Relaxed structures: Fd-3m Si(110) on P-4m2 Ga2AsP(100) [zincblende (110)]

1 cell of Si(110) on 1 of Ga2AsP(100), with [1-10] along [010]; the film is strained by +2.4% and +1.9% in the plane and −1.0% along its normal. The learned potential PET-MAD placed the film on the substrate, for up to three pairs of terminations. DFT then relaxed up to 6 Å on each side of the interface, with the rest of the substrate held and the rest of the film rigid, and the same atoms of each slab alone.

The strained slab of Fd-3m Si(110) alone (H2Si24), relaxed in r2SCAN+rVV10:
26
Lattice="3.9122 0 0 0 5.5611 0 0 0 35.84" pbc="T T F"
Si 3.885 5.426 6.814
Si 1.929 4.321 7.461
Si 3.885 1.164 8.792
Si 1.929 2.485 8.832
Si 1.929 3.984 10.712
Si 3.885 5.354 10.711
Si 3.884 1.195 12.619
Si 1.929 2.566 12.62
Si 1.928 3.976 14.519
Si 3.885 5.347 14.52
Si 3.884 1.195 16.419
Si 1.929 2.566 16.42
Si 1.928 3.976 18.319
Si 3.885 5.347 18.32
Si 3.884 1.195 20.219
Si 1.929 2.566 20.22
Si 1.928 3.976 22.12
Si 3.885 5.347 22.12
Si 3.888 1.2 24.012
Si 1.933 2.568 24.015
Si 1.934 3.991 25.902
Si 3.891 5.346 25.904
Si 3.894 1.227 27.762
Si 1.94 2.552 27.762
H 3.898 0.407 29.013
H 1.94 3.371 29.014

The interface (As6Ga12H2P6Si24), relaxed in r2SCAN+rVV10:
50
Lattice="3.9122 0 0 0 5.5611 0 0 0 60.48" pbc="T T F"
P 1.956 2.947 7.392
Ga 3.911 1.808 7.933
Ga 1.962 4.116 9.46
As 0.005 5.553 9.503
Ga 0.002 1.444 11.474
P 1.958 2.796 11.46
As 0 0 13.421
Ga 1.956 4.122 13.421
Ga 0 1.439 15.377
P 1.956 2.781 15.377
As 0 0 17.334
Ga 1.956 4.122 17.334
Ga 0 1.439 19.29
P 1.956 2.781 19.29
As 0 0 21.246
Ga 1.956 4.122 21.246
Ga 0 1.439 23.202
P 1.956 2.781 23.202
Ga 1.952 4.128 25.145
As 3.909 0.002 25.167
Ga 3.905 1.449 27.124
P 1.949 2.788 27.088
Ga 1.946 4.043 29.091
As 3.902 5.523 29.07
Si 1.944 2.604 31.021
Si 3.9 1.254 31.066
Si 1.944 3.99 32.93
Si 3.9 5.356 32.924
Si 3.9 1.212 34.826
Si 1.943 2.586 34.831
Si 1.942 3.994 36.733
Si 3.899 5.365 36.734
Si 3.898 1.214 38.634
Si 1.943 2.585 38.635
Si 1.942 3.994 40.534
Si 3.899 5.365 40.535
Si 3.898 1.214 42.434
Si 1.943 2.585 42.435
Si 1.942 3.994 44.334
Si 3.899 5.365 44.335
Si 3.898 1.214 46.235
Si 1.943 2.585 46.235
Si 1.946 4 48.127
Si 3.904 5.367 48.129
Si 3.904 1.229 50.017
Si 1.949 2.584 50.019
Si 1.953 4.026 51.877
Si 3.91 5.352 51.876
H 3.911 0.609 53.128
H 1.957 3.206 53.128
